Relaxed crystal structures

ZrRuP2 (P63/mmc), relaxed in r2SCAN+rVV10:
{"group": "P6_3/mmc", "cell": {"a": 3.487, "c": 12.207}, "sites": [["Zr", "2a", 0, 0, 0], ["Ru", "2b", 0, 0, 0.25], ["P", "4f", "1/3", "2/3", 0.1421]]}

ZrRuP2 (Pnma), relaxed in r2SCAN+rVV10:
{"group": "Pnma", "cell": {"a": 6.491, "b": 3.653, "c": 11.599}, "sites": [["Zr", "4c", 0.1758, 0.25, 0.177], ["Ru", "4c", 0.3775, 0.25, 0.9296], ["P", "4c", 0.1129, 0.25, 0.7856], ["P", "4c", 0.7289, 0.25, 0.9819]]}

ZrRuP2 (Pnma), no spin, relaxed in r2SCAN+rVV10:
{"group": "Pnma", "cell": {"a": 6.491, "b": 3.653, "c": 11.596}, "sites": [["Zr", "4c", 0.324, 0.25, 0.323], ["Ru", "4c", 0.6224, 0.25, 0.9295], ["P", "4c", 0.2711, 0.25, -0.018], ["P", "4c", 0.8874, 0.25, 0.7856]]}

ZrRuP2 (Pbcm), relaxed in r2SCAN+rVV10:
{"group": "Pbcm", "cell": {"a": 8.647, "b": 5.462, "c": 5.438}, "sites": [["Zr", "4d", 0.6304, 0.5224, 0.25], ["Ru", "4c", 0.8829, 0.25, 0], ["P", "4d", 0.0808, 0.1096, 0.25], ["P", "4d", 0.6754, 0.0216, 0.25]]}

ZrRuP2 (C2/m), relaxed in r2SCAN+rVV10:
{"group": "C2/m", "cell": {"a": 13.803, "b": 3.622, "c": 5.925, "beta": 117.7}, "sites": [["Zr", "4i", 0.8971, 0, 0.6741], ["Ru", "4i", 0.844, 0, 0.0941], ["P", "4i", 0.6992, 0, 0.6868], ["P", "4i", 0.4477, 0, 0.1054]]}

ZrRuP2 (Immm), relaxed in r2SCAN+rVV10:
{"group": "Immm", "cell": {"a": 4.054, "b": 8.084, "c": 15.235}, "sites": [["Zr", "4i", 0, 0, 0.3037], ["Zr", "4h", 0, 0.3088, 0.5], ["Ru", "8l", 0, 0.2446, 0.1484], ["P", "8l", 0, 0.3462, 0.2966], ["P", "4i", 0, 0, 0.0725], ["P", "4j", 0.5, 0, 0.4277]]}

ZrRuP2 (Pnma), relaxed in r2SCAN+rVV10:
{"group": "Pnma", "cell": {"a": 6.214, "b": 4.007, "c": 10.13}, "sites": [["Zr", "4c", 0.1625, 0.25, 0.8043], ["Ru", "4c", 0.17, 0.25, 0.1101], ["P", "4c", 0.8208, 0.25, 0.006], ["P", "4c", 0.0397, 0.25, 0.3314]]}

ZrRuP2 (Pbcn), relaxed in r2SCAN+rVV10:
{"group": "Pbcn", "cell": {"a": 5.943, "b": 7.031, "c": 6.119}, "sites": [["Zr", "4c", 0, 0.1071, 0.25], ["Ru", "4c", 0, 0.679, 0.25], ["P", "8d", 0.2013, 0.3998, 0.0758]]}

ZrRuP2 (Pmn21), relaxed in r2SCAN+rVV10:
{"group": "Pmn2_1", "cell": {"a": 3.704, "b": 5.751, "c": 6.06}, "sites": [["Zr", "2a", 0, 0.2782, 0.29], ["Ru", "2a", 0, 0.7686, 0.1808], ["P", "2a", 0, 0.9587, 0.5668], ["P", "2a", 0, 0.4111, 0.8788]]}

ZrRuP2 (Cmcm), relaxed in r2SCAN+rVV10:
{"group": "Cmcm", "cell": {"a": 3.697, "b": 15.057, "c": 4.499}, "sites": [["Zr", "4c", 0, 0.1001, 0.25], ["Ru", "4c", 0, 0.3223, 0.25], ["P", "4c", 0, 0.4722, 0.25], ["P", "4c", 0, 0.7307, 0.25]]}

ZrRuP2 (C2/m), relaxed in r2SCAN+rVV10:
{"group": "C2/m", "cell": {"a": 10.323, "b": 3.99, "c": 6.268, "beta": 103.96}, "sites": [["Zr", "4i", 0.449, 0, 0.2392], ["Ru", "4i", 0.1371, 0, 0.1204], ["P", "4i", 0.1053, 0, 0.4733], ["P", "4i", 0.7525, 0, 0.1752]]}

ZrRuP2 (Cm), relaxed in r2SCAN+rVV10:
{"group": "Cm", "cell": {"a": 6.04, "b": 10.294, "c": 6.334, "beta": 92.81}, "sites": [["Zr", "2a", 0, 0, 0], ["Zr", "4b", 0.0151, 0.3294, 0.5285], ["Ru", "2a", 0.0622, 0, 0.4702], ["Ru", "4b", 0.0064, 0.36, 0.0314], ["P", "2a", 0.3359, 0, 0.7674], ["P", "2a", 0.7003, 0, 0.2913], ["P", "4b", 0.1903, 0.1739, 0.2535], ["P", "4b", 0.3193, 0.3044, 0.8267]]}

ZrRuP2 (Pnma), relaxed in r2SCAN+rVV10:
{"group": "Pnma", "cell": {"a": 8.777, "b": 3.589, "c": 8.048}, "sites": [["Zr", "4c", 0.8375, 0.25, 0.5962], ["Ru", "4c", 0.9456, 0.25, 0.2041], ["P", "4c", 0.9044, 0.25, 0.9165], ["P", "4c", 0.1534, 0.25, 0.6463]]}

ZrRuP2 (Cmc21), relaxed in r2SCAN+rVV10:
{"group": "Cmc2_1", "cell": {"a": 3.531, "b": 11.706, "c": 6.135}, "sites": [["Zr", "4a", 0, 0.0956, 0], ["Ru", "4a", 0, 0.1656, 0.483], ["P", "4a", 0, 0.2987, 0.2168], ["P", "4a", 0, 0.4457, 0.8251]]}
